Relaxed point defects in InGeSe3 (R-3)

Each is one defect in a periodic cell, named by the atoms that it adds and removes. Nearby atoms may have rearranged, and its site needn't be the most stable one. Unless it was free, the lattice is the bulk crystal's, which may come from another functional.

Ge in place of one In atom (Ge11In9Se30, charge -1), relaxed in r2SCAN+rVV10:
50
Lattice="0 -7.6216 -6.7636 9.9007 -5.7162 0 -3.3002 -9.5269 6.7636" pbc="T T T"
Ge 0.001 -7.626 -5.571
Se 8.778 -15.335 -4.979
Se 5.61 -13.336 -4.981
Se 2.161 -11.377 -4.974
Se 8.743 -11.363 -4.974
Se 5.469 -9.607 -4.982
Se 2.301 -7.622 -4.992
Se 7.72 -13.397 -1.863
Se 7.602 -17.154 -1.773
Se 4.446 -15.161 -1.779
Se 1.161 -13.415 -1.782
Se 4.288 -11.414 -1.774
Se 1.14 -9.474 -1.845
Se 7.732 -9.449 -1.77
Se 4.473 -7.678 -1.795
Se 1.019 -5.697 -1.816
Ge 3.302 -17.145 -1.189
Ge 0.006 -11.421 -1.196
Ge 6.589 -11.443 -1.192
Ge 3.286 -5.722 -1.192
In 6.61 -19.043 0.022
In 0.005 -15.239 -0.016
In 6.671 -15.193 -0.03
In 3.317 -13.325 -0.005
In 3.23 -9.488 -0.024
Ge -0.008 -7.61 -0.004
In 6.598 -7.643 0.026
In 0.001 -3.874 0.009
In 6.6 -3.817 -0.004
In 3.296 -1.93 0.016
Ge 3.313 -17.148 1.184
Ge -0.005 -11.415 1.18
Ge 6.615 -11.411 1.183
Ge 3.306 -5.739 1.183
Se 5.604 -17.127 1.767
Se 2.149 -15.174 1.777
Se -1.12 -13.429 1.761
Se 5.475 -13.409 1.765
Se 2.29 -11.434 1.769
Se -1.197 -9.501 1.839
Se 5.408 -9.455 1.771
Se 2.171 -7.692 1.806
Se -1.021 -5.671 1.834
Se 4.307 -15.252 4.995
Se 1.149 -13.258 4.994
Se -2.143 -11.519 4.996
Se 4.468 -11.5 4.983
Se 1.003 -9.54 4.993
Se -2.17 -7.548 4.987
Ge 6.601 -15.256 5.583

Ge in place of one Se atom (Ge11In10Se29, charge +2), loosely relaxed in r2SCAN+rVV10:
50
Lattice="0 -7.6216 -6.7636 9.9007 -5.7162 0 -3.3002 -9.5269 6.7636" pbc="T T T"
In 6.639 -11.453 -6.734
Se 2.161 -11.289 -5.099
Se 5.3 -9.553 -5.056
Ge -0.041 -7.565 -5.067
Se 5.536 -13.307 -4.956
Se 8.608 -11.247 -4.901
Se 8.564 -15.284 -4.805
Ge 2.041 -7.774 -3.597
Se 1.206 -5.893 -2.091
Se 1.271 -13.296 -2.002
Se 7.53 -17.187 -1.866
Se 4.38 -15.139 -1.836
Se 7.792 -13.377 -1.783
Se 4.34 -11.418 -1.794
Se 1.122 -9.4 -1.753
Se 4.602 -7.723 -1.788
Se 7.82 -9.436 -1.727
Ge -0.076 -11.465 -1.361
Ge 3.27 -17.159 -1.268
Ge 6.63 -11.403 -1.186
Ge 3.426 -5.752 -1.241
In 0.136 -15.037 -0.344
In 6.564 -15.263 -0.087
In 6.53 -19.052 0.025
In 3.361 -13.325 0.008
In 3.394 -9.53 -0.007
In -0.068 -7.599 0.051
In 6.605 -7.596 0.076
In -0.169 -3.614 0.23
Ge 0.008 -11.427 1.034
Ge 3.232 -17.144 1.109
Ge 3.289 -5.701 1.134
Ge 6.584 -11.442 1.189
Se -1.107 -13.46 1.617
Se 5.516 -17.112 1.742
Se 2 -15.194 1.67
Se 2.279 -11.425 1.689
Se -1.21 -9.521 1.724
Se 2.143 -7.696 1.695
Se 5.485 -13.455 1.768
Se 5.428 -9.474 1.815
Se -1 -5.717 1.79
Se 1.322 -13.365 4.835
Se 4.435 -11.514 4.936
Se 0.965 -9.535 4.874
Se -2.205 -7.602 5.083
Se 4.477 -15.276 5.176
Se -2.178 -11.526 5.151
Ge 6.704 -15.26 6.029
In 0.171 -11.625 6.465

Ge in place of one Se atom (Ge11In10Se29, charge +4), relaxed in r2SCAN+rVV10:
50
Lattice="0 -7.6216 -6.7636 9.9007 -5.7162 0 -3.3002 -9.5269 6.7636" pbc="T T T"
Se 2.269 -11.361 -5.189
Ge 0.036 -7.572 -5.206
Se 5.376 -9.591 -5.1
Se 5.583 -13.31 -5.031
Se 8.7 -11.323 -4.808
Se 8.828 -15.332 -4.679
Ge 1.626 -7.625 -3.189
Se 3.971 -7.673 -2.542
Se 1.279 -13.257 -2.045
Se 1.014 -5.598 -1.993
Se 4.423 -15.134 -1.859
Se 7.482 -17.179 -1.837
Se 4.341 -11.375 -1.799
Se 7.831 -13.329 -1.691
Se 7.71 -9.326 -1.661
Se 1.047 -9.402 -1.578
Ge 3.358 -5.647 -1.447
Ge 3.319 -17.162 -1.295
Ge -0.145 -11.519 -1.325
Ge 6.618 -11.363 -1.134
In 0.186 -15.048 -0.399
In 3.393 -20.951 0.018
In 6.542 -15.263 -0.038
In 3.366 -13.348 -0.023
In 3.371 -9.638 0.047
In 6.551 -19.045 0.084
In -0.084 -3.693 0.2
In -0.193 -7.649 0.305
In 6.828 -7.637 0.324
Ge 3.361 -5.756 0.948
Ge 3.274 -17.151 1.081
Ge 0.008 -11.468 1.078
Ge 6.565 -11.434 1.242
Se 2.042 -15.199 1.61
Se -1.075 -13.533 1.606
Se 2.199 -7.699 1.628
Se 2.283 -11.482 1.716
Se 5.53 -17.128 1.78
Se 5.463 -13.444 1.798
Se -1.261 -9.614 1.837
Se 5.413 -9.434 1.832
Se -1.036 -5.657 1.894
Se 1.398 -13.347 4.73
Se 1.015 -9.535 4.83
Se 4.488 -11.54 4.946
Se -2.131 -11.565 5.096
Se -2.195 -7.57 5.052
Se 4.494 -15.314 5.247
Ge -3.102 -9.565 5.875
In 0.253 -11.634 6.399

Ge in place of one Se atom (Ge11In10Se29, charge -2), relaxed in r2SCAN+rVV10:
50
Lattice="0 -7.6216 -6.7636 9.9007 -5.7162 0 -3.3002 -9.5269 6.7636" pbc="T T T"
In 3.169 -9.384 -6.675
Ge 0.167 -7.606 -5.441
Se 8.747 -15.317 -5.02
Se 5.571 -13.325 -4.964
Se 8.7 -11.382 -5.015
Se 5.565 -9.618 -4.964
Se 2.074 -11.456 -4.897
Ge 2.512 -7.632 -4.739
Se 7.609 -17.159 -1.769
Se 4.455 -15.168 -1.792
Se 7.763 -13.404 -1.808
Se 4.278 -11.446 -1.791
Se 1.131 -9.48 -1.784
Se 7.711 -9.45 -1.788
Se 1.005 -5.718 -1.773
Se 1.072 -13.485 -1.709
Se 4.476 -7.658 -1.75
Ge 3.277 -17.159 -1.218
Ge 6.581 -11.438 -1.212
Ge -0.014 -11.463 -1.141
Ge 3.293 -5.688 -1.142
In 6.624 -19.107 0.032
In 6.591 -15.253 -0.019
In 3.255 -13.397 -0.015
In 3.303 -9.539 -0.023
In 0.003 -7.61 -0.005
In 6.62 -7.592 0.035
In 0.019 -3.74 -0.03
In -0.12 -15.408 0.074
Ge 3.321 -17.145 1.162
Ge -0.013 -11.405 1.235
Ge 6.604 -11.442 1.163
Ge 3.276 -5.736 1.23
Se 5.627 -17.142 1.739
Se -1.006 -5.689 1.742
Se 2.262 -15.152 1.831
Se -1.135 -13.362 1.847
Se 5.451 -13.412 1.753
Se 2.305 -11.451 1.758
Se 5.438 -9.474 1.771
Se -1.165 -9.398 1.772
Se 2.163 -7.759 1.759
Se 1.055 -9.532 4.847
Se -2.246 -11.478 4.897
Se -2.246 -7.537 4.923
Se 4.276 -15.235 5.032
Se 4.491 -11.481 4.956
Se 1.054 -13.174 5.075
Ge 6.573 -15.228 5.686
In 3.292 -13.296 6.733

Ge in place of one Se atom (Ge11In10Se29, charge -4), relaxed in r2SCAN+rVV10:
50
Lattice="0 -7.6216 -6.7636 9.9007 -5.7162 0 -3.3002 -9.5269 6.7636" pbc="T T T"
In 3.121 -9.433 -6.698
Ge 0.167 -7.596 -5.426
Se 8.778 -15.313 -5.021
Se 5.601 -13.308 -5.027
Se 8.705 -11.356 -5.016
Se 5.53 -9.608 -4.964
Se 2.135 -11.519 -4.923
Ge 2.523 -7.671 -4.754
Se 7.558 -13.468 -1.978
Se 1.255 -9.629 -2.018
Se 1.068 -5.575 -1.96
Se 4.295 -11.431 -1.757
Se 7.706 -9.481 -1.787
Se 4.522 -7.636 -1.807
Se 7.604 -17.127 -1.738
Se 4.444 -15.166 -1.748
Se 1.053 -13.5 -1.656
Ge 3.242 -17.14 -1.217
Ge 6.6 -11.489 -1.198
Ge 0.009 -11.414 -1.16
Ge 3.275 -5.699 -1.208
In 3.242 -9.487 -0.077
In 6.649 -15.185 0.013
In 3.262 -13.357 -0.004
In -0.008 -7.648 -0.002
In 6.638 -7.623 0.043
In 0.026 -3.854 -0.013
In 6.637 -19.056 0.063
In -0.128 -15.397 0.094
Ge 3.293 -17.142 1.161
Ge -0.044 -11.351 1.234
Ge 6.661 -11.415 1.185
Ge 3.297 -5.811 1.171
Se 5.587 -17.115 1.745
Se 5.42 -9.475 1.73
Se 2.273 -15.13 1.843
Se -1.117 -13.357 1.817
Se 5.457 -13.368 1.781
Se 2.275 -11.428 1.76
Se 2.351 -7.806 1.895
Se -1.034 -5.538 1.929
Se -1.329 -9.554 2.006
Se 1.025 -9.541 4.838
Se -2.286 -11.503 4.924
Se -2.267 -7.517 4.946
Se 4.292 -15.242 5.036
Se 4.496 -11.454 4.981
Se 1.08 -13.171 5.089
Ge 6.579 -15.227 5.704
In 3.295 -13.296 6.737

Ge in place of one Se atom (Ge11In10Se29, charge +3, atomic moments summing to 0.7 μB), relaxed in r2SCAN+rVV10:
50
Lattice="0 -7.6216 -6.7636 9.9007 -5.7162 0 -3.3002 -9.5269 6.7636" pbc="T T T"
In 6.637 -11.448 -6.732
Ge -0.058 -7.579 -5.195
Se 2.181 -11.269 -5.093
Se 5.329 -9.559 -5.059
Se 5.55 -13.336 -5.005
Se 8.658 -11.273 -4.869
Se 8.568 -15.267 -4.784
Ge 1.926 -7.755 -3.475
Se 1.151 -5.838 -2.063
Se 1.291 -13.288 -2.009
Se 7.527 -17.186 -1.865
Se 4.471 -7.733 -1.888
Se 4.393 -15.144 -1.836
Se 7.796 -13.37 -1.762
Se 4.338 -11.405 -1.785
Se 1.102 -9.4 -1.702
Se 7.827 -9.437 -1.712
Ge -0.086 -11.488 -1.357
Ge 3.289 -17.166 -1.272
Ge 3.393 -5.719 -1.261
Ge 6.622 -11.403 -1.16
In 0.16 -15.038 -0.357
In 6.566 -15.259 -0.08
In 6.554 -19.047 0.043
In 3.366 -13.326 0.012
In 3.391 -9.536 0.021
In 6.61 -7.619 0.02
In -0.106 -7.595 0.108
In -0.167 -3.62 0.273
Ge 0.02 -11.43 1.046
Ge 3.257 -17.145 1.11
Ge 3.283 -5.685 1.117
Ge 6.583 -11.439 1.216
Se -1.082 -13.477 1.611
Se 2.01 -15.204 1.663
Se 2.288 -11.427 1.704
Se -1.217 -9.541 1.741
Se 2.145 -7.68 1.69
Se 5.535 -17.12 1.751
Se 5.479 -13.45 1.783
Se 5.457 -9.437 1.813
Se -1.008 -5.702 1.835
Se 1.33 -13.367 4.81
Se 0.98 -9.544 4.875
Se 4.456 -11.531 4.954
Se -2.173 -11.568 5.126
Se -2.192 -7.59 5.064
Se 4.464 -15.261 5.15
Ge 6.727 -15.279 5.904
In 0.187 -11.627 6.453

Ge in place of one Se atom (Ge11In10Se29, charge +1, atomic moments summing to 0.6 μB), relaxed in r2SCAN+rVV10:
50
Lattice="0 -7.6216 -6.7636 9.9007 -5.7162 0 -3.3002 -9.5269 6.7636" pbc="T T T"
In 6.573 -11.431 -6.749
Ge -0.026 -7.585 -5.143
Se 5.522 -13.319 -4.952
Se 2.102 -11.356 -4.984
Se 5.445 -9.566 -4.952
Se 8.587 -15.313 -4.85
Se 8.597 -11.287 -4.929
Ge 2.074 -7.773 -3.735
Se 1.178 -5.873 -2.086
Se 1.249 -13.363 -1.967
Se 7.557 -17.209 -1.857
Se 4.421 -15.154 -1.818
Se 7.784 -13.393 -1.828
Se 4.332 -11.423 -1.816
Se 1.138 -9.439 -1.822
Se 7.792 -9.434 -1.751
Se 4.581 -7.651 -1.782
Ge -0.049 -11.494 -1.348
Ge 3.293 -17.161 -1.231
Ge 6.626 -11.414 -1.223
Ge 3.381 -5.681 -1.214
In 0.13 -15.127 -0.274
In 6.6 -15.273 -0.088
In 3.388 -9.523 -0.053
In 6.539 -19.082 0.038
In 0.007 -18.977 0.022
In 3.352 -13.339 -0.012
In -0.031 -7.595 -0.043
In 6.602 -7.588 0.066
In -0.13 -3.635 0.166
Ge 0.028 -11.448 1.044
Ge 3.288 -17.145 1.152
Ge 6.593 -11.446 1.151
Ge 3.261 -5.707 1.159
Se -1.092 -13.477 1.645
Se 2.042 -15.197 1.712
Se 5.497 -13.454 1.742
Se 2.303 -11.435 1.678
Se -1.162 -9.51 1.694
Se 2.134 -7.731 1.663
Se -0.991 -5.734 1.734
Se 5.585 -17.111 1.753
Se 5.431 -9.482 1.786
Se 1.02 -9.524 4.874
Se 1.164 -13.191 5.001
Se 4.456 -11.51 4.954
Se 4.402 -15.248 5.145
Se -2.215 -11.529 5.093
Se -2.191 -7.617 5.084
Ge 6.649 -15.279 5.956

Ge in place of one Se atom (Ge11In10Se29, charge -1, atomic moments summing to 0.6 μB), relaxed in r2SCAN+rVV10:
50
Lattice="0 -7.6216 -6.7636 9.9007 -5.7162 0 -3.3002 -9.5269 6.7636" pbc="T T T"
Ge 0.123 -7.603 -5.394
Se 8.735 -15.327 -5
Se 5.565 -13.318 -4.953
Se 8.659 -11.369 -5.002
Se 5.498 -9.598 -4.971
Se 2.079 -11.388 -4.919
Ge 2.514 -7.595 -4.689
Se 7.6 -17.171 -1.767
Se 4.469 -15.16 -1.785
Se 1.139 -13.441 -1.789
Se 7.771 -13.404 -1.793
Se 4.289 -11.427 -1.784
Se 1.124 -9.468 -1.768
Se 7.711 -9.44 -1.772
Se 0.995 -5.714 -1.762
Se 4.471 -7.646 -1.739
Ge 3.316 -17.155 -1.215
Ge -0.013 -11.467 -1.176
Ge 6.589 -11.434 -1.201
Ge 3.284 -5.675 -1.142
In -0.006 -15.356 -0.089
In 6.591 -19.104 0.038
In -0.115 -18.877 0.037
In 6.609 -15.254 -0.016
In 3.293 -13.365 -0.018
In 3.305 -9.521 -0.013
In -0.004 -7.617 0.016
In 6.606 -7.594 0.05
In 0.003 -3.762 -0.017
Ge 3.317 -17.159 1.166
Ge 0.002 -11.464 1.201
Ge 6.592 -11.444 1.173
Ge 3.274 -5.698 1.231
Se 5.614 -17.138 1.762
Se 2.162 -15.183 1.77
Se -1.126 -13.47 1.779
Se 5.459 -13.434 1.762
Se 2.306 -11.462 1.759
Se -1.16 -9.476 1.788
Se 5.427 -9.477 1.786
Se 2.158 -7.725 1.766
Se -1.02 -5.718 1.765
Se 1.088 -9.519 4.827
Se -2.223 -11.472 4.933
Se 4.28 -15.241 5.033
Se 4.486 -11.5 4.961
Se -2.207 -7.566 4.985
Se 1.062 -13.174 5.055
Ge 6.561 -15.247 5.728
In 3.263 -13.318 6.74

Ge in place of one Se atom (Ge11In10Se29, charge -3, atomic moments summing to 0.7 μB), relaxed in r2SCAN+rVV10:
50
Lattice="0 -7.6216 -6.7636 9.9007 -5.7162 0 -3.3002 -9.5269 6.7636" pbc="T T T"
In 3.142 -9.409 -6.714
Ge 0.173 -7.605 -5.431
Se 8.759 -15.318 -5.028
Se 5.589 -13.315 -4.985
Se 8.703 -11.376 -5.01
Se 5.544 -9.611 -4.965
Se 2.106 -11.484 -4.914
Ge 2.531 -7.663 -4.758
Se 7.693 -13.422 -1.865
Se 1.157 -9.542 -1.88
Se 1.035 -5.649 -1.872
Se 4.454 -15.167 -1.77
Se 4.279 -11.444 -1.783
Se 7.701 -9.46 -1.789
Se 4.502 -7.639 -1.787
Se 7.606 -17.153 -1.749
Se 1.064 -13.504 -1.688
Ge 3.267 -17.152 -1.217
Ge 6.58 -11.454 -1.206
Ge 3.283 -5.696 -1.173
Ge -0.003 -11.454 -1.148
In 3.292 -20.917 -0.02
In 6.622 -15.219 -0.003
In 3.257 -13.377 -0.01
In 3.275 -9.511 -0.047
In 0.015 -7.615 -0.003
In 6.618 -7.605 0.039
In 0.019 -3.795 -0.025
In 6.628 -19.087 0.051
In -0.125 -15.397 0.085
Ge 3.307 -17.143 1.163
Ge -0.022 -11.387 1.235
Ge 6.622 -11.425 1.173
Ge 3.288 -5.773 1.206
Se 5.609 -17.127 1.739
Se 2.271 -15.142 1.838
Se -1.133 -13.359 1.839
Se 5.451 -13.39 1.766
Se 2.291 -11.451 1.765
Se 5.43 -9.47 1.76
Se 2.24 -7.772 1.837
Se -1.021 -5.639 1.816
Se -1.218 -9.456 1.864
Se 1.047 -9.533 4.843
Se -2.272 -11.483 4.9
Se -2.254 -7.528 4.937
Se 4.279 -15.236 5.038
Se 4.494 -11.474 4.972
Se 1.068 -13.178 5.082
Ge 6.572 -15.224 5.697

Se in place of one In atom (Ge10In9Se31, charge +1), relaxed in r2SCAN+rVV10:
50
Lattice="0 -7.6216 -6.7636 9.9007 -5.7162 0 -3.3002 -9.5269 6.7636" pbc="T T T"
In 6.593 -11.442 -6.735
In 3.302 -9.52 -6.726
Ge 0.006 -7.627 -5.553
Se 8.757 -15.334 -4.958
Se 5.465 -9.605 -4.972
Se 2.297 -7.607 -4.962
Se 5.564 -13.376 -4.92
Se 2.125 -11.356 -4.941
Se 8.738 -11.375 -4.948
Se 7.583 -17.169 -1.809
Se 4.393 -15.174 -1.835
Se 1.152 -13.381 -1.82
Se 7.798 -13.411 -1.804
Se 4.309 -11.455 -1.8
Se 1.108 -9.399 -1.77
Se 7.748 -9.441 -1.771
Se 4.46 -7.706 -1.763
Se 0.976 -5.763 -1.738
Ge 3.282 -17.174 -1.2
Ge -0.033 -11.43 -1.205
Ge 6.601 -11.419 -1.196
Ge 3.298 -5.745 -1.145
In 6.56 -15.263 -0.075
In 6.582 -19.081 0.007
In -0.006 -15.245 -0.02
In 3.285 -13.361 -0.013
In 3.322 -9.547 -0.005
Se -0.009 -7.628 -0.019
In 6.606 -7.626 0.033
In 0 -3.783 0.01
Ge 3.305 -17.145 1.177
Ge 6.592 -11.469 1.174
Ge 0.017 -11.424 1.163
Ge 3.268 -5.713 1.231
Se 5.456 -13.455 1.748
Se -1.161 -9.417 1.721
Se -0.979 -5.769 1.748
Se 5.609 -17.144 1.755
Se 2.131 -15.177 1.775
Se -1.138 -13.398 1.769
Se 2.306 -11.435 1.762
Se 5.462 -9.484 1.804
Se 2.068 -7.711 1.758
Se 4.283 -15.255 5.014
Se 1.114 -13.282 5.013
Se -2.134 -11.51 4.995
Se 4.445 -11.526 4.972
Se 0.983 -9.542 4.983
Se -2.176 -7.56 4.989
Ge 6.582 -15.259 5.598

Se in place of one In atom (Ge10In9Se31, charge -1), loosely relaxed in r2SCAN+rVV10:
50
Lattice="0 -7.6216 -6.7636 9.9007 -5.7162 0 -3.3002 -9.5269 6.7636" pbc="T T T"
In 6.622 -11.444 -6.717
Ge 0.015 -7.653 -5.583
Se 8.78 -15.37 -5.018
Se 5.54 -13.39 -4.981
Se 2.128 -11.384 -4.995
Se 5.418 -9.637 -4.983
Se 2.32 -7.658 -5.034
Se 8.737 -11.409 -4.943
Se 1.163 -5.309 -2.156
Se 1.168 -13.304 -1.796
Se 4.312 -11.45 -1.772
Se 7.712 -9.46 -1.798
Se 1.105 -9.335 -1.788
Se 4.465 -7.672 -1.788
Se 7.61 -17.125 -1.746
Se 4.467 -15.156 -1.733
Se 7.844 -13.428 -1.719
Ge 3.266 -5.667 -1.281
Ge 3.317 -17.151 -1.17
Ge 6.606 -11.439 -1.179
Ge -0.009 -11.339 -1.131
In 0.027 -15.243 -0.099
In 0.046 -3.908 -0.089
In 3.288 -13.349 0.02
In 3.262 -9.498 -0.017
Se -0.023 -7.627 -0.02
In 6.614 -7.624 0.009
In 6.62 -19.036 0.078
In 6.693 -15.234 0.09
Ge 3.243 -5.735 1.11
Ge 3.278 -17.186 1.201
Ge 6.609 -11.441 1.192
Ge -0.033 -11.392 1.253
Se -1.044 -13.501 1.689
Se 2.059 -7.699 1.739
Se -0.95 -5.807 1.7
Se 5.554 -17.154 1.824
Se 2.124 -15.194 1.775
Se 5.448 -13.398 1.805
Se 2.3 -11.42 1.776
Se 5.451 -9.46 1.79
Se -1.431 -9.781 2.146
Se 1.032 -9.516 4.944
Se 4.306 -15.232 5.002
Se 1.256 -13.242 5.028
Se -2.178 -11.499 4.984
Se 4.509 -11.49 5.018
Se -2.188 -7.495 4.984
Ge 6.61 -15.221 5.573
In -0.016 -11.46 6.723

Se in place of one In atom (Ge10In9Se31, charge -3), relaxed in r2SCAN+rVV10:
50
Lattice="0 -7.6216 -6.7636 9.9007 -5.7162 0 -3.3002 -9.5269 6.7636" pbc="T T T"
Ge 0.01 -7.624 -5.546
Se 5.611 -13.294 -5.081
Se 8.828 -15.353 -4.993
Se 2.187 -11.409 -5.028
Se 8.766 -11.316 -5.015
Se 5.538 -9.574 -5.01
Se 2.339 -7.64 -5.037
Se 7.652 -13.234 -2.211
Se 1.21 -9.556 -1.998
Se 4.384 -15.094 -1.862
Se 1.004 -5.764 -1.867
Se 7.594 -17.192 -1.757
Se 4.281 -11.326 -1.773
Se 7.743 -9.387 -1.773
Se 4.486 -7.644 -1.841
Se 1.106 -13.326 -1.687
Ge 6.608 -11.42 -1.26
Ge 3.245 -5.711 -1.268
Ge 3.363 -17.116 -1.177
Ge -0.044 -11.251 -1.05
In 6.616 -15.018 -0.321
In 0.059 -15.261 -0.088
In 3.086 -9.352 -0.081
In 3.314 -13.226 -0.035
In 0.006 -4.095 -0.023
In 3.31 -1.961 0.005
In 6.672 -19.008 0.066
In 6.61 -7.664 0.051
Se -0.977 -8.619 0.618
Ge 6.652 -11.37 1.135
Ge 3.301 -5.775 1.105
Ge 3.416 -17.103 1.187
Ge 0.023 -11.533 1.349
Se 5.73 -17.001 1.722
Se 5.461 -13.36 1.689
Se 5.334 -9.457 1.689
Se 2.194 -15.155 1.752
Se -1.058 -13.605 1.771
Se 2.343 -11.394 1.774
Se 2.183 -7.662 1.819
Se -1.094 -5.42 1.988
Se -1.191 -9.93 2.574
Se 4.329 -15.246 4.988
Se 1.171 -13.236 4.968
Se 4.53 -11.463 4.97
Se 1.082 -9.547 4.978
Se -2.175 -7.556 4.976
Se -2.178 -11.572 5.073
Ge 6.609 -15.259 5.612
In 3.328 -13.321 6.71

Se in place of one In atom (Ge10In9Se31, charge -5), loosely relaxed in r2SCAN+rVV10:
50
Lattice="0 -7.6216 -6.7636 9.9007 -5.7162 0 -3.3002 -9.5269 6.7636" pbc="T T T"
Ge 0.013 -7.643 -5.538
Se 2.16 -11.45 -5.061
Se 5.596 -13.323 -5.043
Se 8.847 -11.279 -5.035
Se 5.441 -9.601 -5.01
Se 2.339 -7.671 -5.031
Se 8.842 -15.304 -4.851
Se 7.596 -13.101 -2.358
Se 1.343 -5.739 -2.328
Se 1.248 -9.526 -2.06
Se 4.218 -11.368 -1.789
Se 4.645 -7.704 -1.799
Se 4.576 -15.15 -1.689
Se 1.139 -13.392 -1.744
Se 7.775 -9.418 -1.711
Se 7.622 -16.991 -1.64
Ge 3.41 -5.735 -1.362
Ge 0.067 -11.303 -1.189
Ge 6.5 -11.342 -1.226
Ge 3.365 -17.08 -1.128
Se -1.174 -7.675 -0.286
In 3.108 -9.352 -0.102
In 3.152 -1.988 -0.085
In 3.363 -20.93 0.014
In 6.678 -18.975 -0.008
In 0.028 -15.263 -0.028
In 3.35 -13.324 -0.034
In -0.005 -4.948 -0.024
In 6.773 -7.694 0.14
In 6.897 -15.212 0.47
Ge 3.301 -5.762 1.036
Ge 3.342 -17.15 1.245
Ge 0.064 -11.371 1.21
Ge 6.585 -11.426 1.212
Se 2.022 -7.597 1.649
Se -1.042 -13.425 1.712
Se 2.358 -11.412 1.731
Se 5.273 -9.424 1.655
Se 2.18 -15.167 1.815
Se 5.369 -13.351 1.883
Se 5.59 -17.233 1.969
Se -0.983 -9.675 2.342
Se -1.372 -5.296 2.374
Se 4.358 -15.246 5.044
Se 1.275 -13.21 4.984
Se -2.274 -11.61 5.028
Se 4.499 -11.429 4.993
Se 1.087 -9.503 4.977
Se -2.146 -7.56 4.975
Ge 6.654 -15.293 5.621

Se in place of one In atom (Ge10In9Se31, charge -2, atomic moments summing to 0.7 μB), loosely relaxed in r2SCAN+rVV10:
50
Lattice="0 -7.6216 -6.7636 9.9007 -5.7162 0 -3.3002 -9.5269 6.7636" pbc="T T T"
Ge 0.023 -7.644 -5.57
Se 5.6 -13.287 -5.064
Se 8.798 -15.354 -5.004
Se 2.159 -11.38 -5.008
Se 8.775 -11.344 -5.012
Se 5.551 -9.574 -5.005
Se 2.336 -7.652 -5.013
Se 7.606 -13.194 -2.217
Se 4.387 -15.096 -1.874
Se 7.6 -17.19 -1.778
Se 4.227 -11.308 -1.751
Se 1.058 -9.456 -1.835
Se 7.739 -9.366 -1.761
Se 4.458 -7.65 -1.811
Se 0.992 -5.763 -1.846
Se 1.134 -13.361 -1.732
Ge 6.566 -11.375 -1.269
Ge 3.37 -17.12 -1.188
Ge 3.232 -5.705 -1.234
Ge -0.035 -11.369 -1.095
In 6.635 -15.012 -0.355
In 0.054 -15.278 -0.053
In 3.329 -13.265 -0.02
In 3.12 -9.36 -0.023
In 6.587 -7.628 0.034
In 0.002 -4.069 -0.012
In 3.319 -1.951 0.002
In 6.65 -19.027 0.052
Se -0.878 -8.505 0.538
Ge 6.613 -11.375 1.126
Ge 3.287 -5.753 1.143
Ge 3.424 -17.106 1.177
Ge 0.037 -11.55 1.312
Se 5.749 -16.986 1.683
Se 5.503 -13.404 1.677
Se 5.374 -9.448 1.741
Se 2.199 -15.162 1.754
Se -1.069 -13.579 1.784
Se 2.347 -11.423 1.778
Se 2.21 -7.663 1.87
Se -1.084 -5.61 1.925
Se -1.127 -9.861 2.498
Se 4.329 -15.231 4.973
Se 1.165 -13.244 4.98
Se -2.147 -11.552 5.025
Se 4.525 -11.475 4.965
Se 1.085 -9.541 4.994
Se -2.155 -7.562 4.985
Ge 6.612 -15.268 5.587
In 3.327 -13.324 6.718

Se in place of one Ge atom (Ge9In10Se31, charge +2), relaxed in r2SCAN+rVV10:
50
Lattice="0 -7.6216 -6.7636 9.9007 -5.7162 0 -3.3002 -9.5269 6.7636" pbc="T T T"
In 3.373 -9.575 -6.731
Se 0.012 -7.63 -5.59
Se 8.757 -15.334 -4.979
Se 5.607 -13.332 -5.048
Se 2.134 -11.353 -5.011
Se 8.72 -11.388 -4.954
Se 5.517 -9.64 -4.934
Se 2.331 -7.574 -4.95
Se 7.607 -17.12 -1.797
Se 1.187 -13.379 -1.816
Se 7.772 -13.396 -1.783
Se 4.303 -11.421 -1.771
Se 1.136 -9.436 -1.786
Se 7.742 -9.447 -1.765
Se 4.431 -7.705 -1.836
Se 0.987 -5.747 -1.821
Se 4.425 -15.158 -1.748
Ge 3.3 -17.146 -1.151
Ge 0.002 -11.419 -1.194
Ge 6.591 -11.441 -1.177
Ge 3.276 -5.733 -1.224
In 0.076 -15.173 -0.067
In 0.007 -3.901 -0.05
In 6.607 -18.953 0.001
In 6.61 -15.211 -0.007
In 3.306 -13.316 0.022
In 3.277 -9.535 -0.003
In 6.509 -7.675 -0.032
In 0.002 -7.645 0.021
Ge 3.315 -17.151 1.226
Ge 0.006 -11.423 1.183
Ge 6.599 -11.427 1.201
Ge 3.297 -5.718 1.153
Se -1.14 -13.43 1.74
Se 5.608 -17.15 1.815
Se 2.095 -15.218 1.842
Se 5.457 -13.421 1.793
Se 2.298 -11.442 1.789
Se -1.166 -9.462 1.8
Se 5.447 -9.448 1.812
Se 2.165 -7.695 1.779
Se -1.005 -5.686 1.802
Se 1.11 -13.264 4.931
Se 4.306 -15.258 5.009
Se -2.118 -11.496 5.016
Se 4.468 -11.5 5.003
Se 0.998 -9.557 5.028
Se -2.173 -7.525 5.024
Ge 6.605 -15.244 5.375
In 3.231 -13.318 6.693
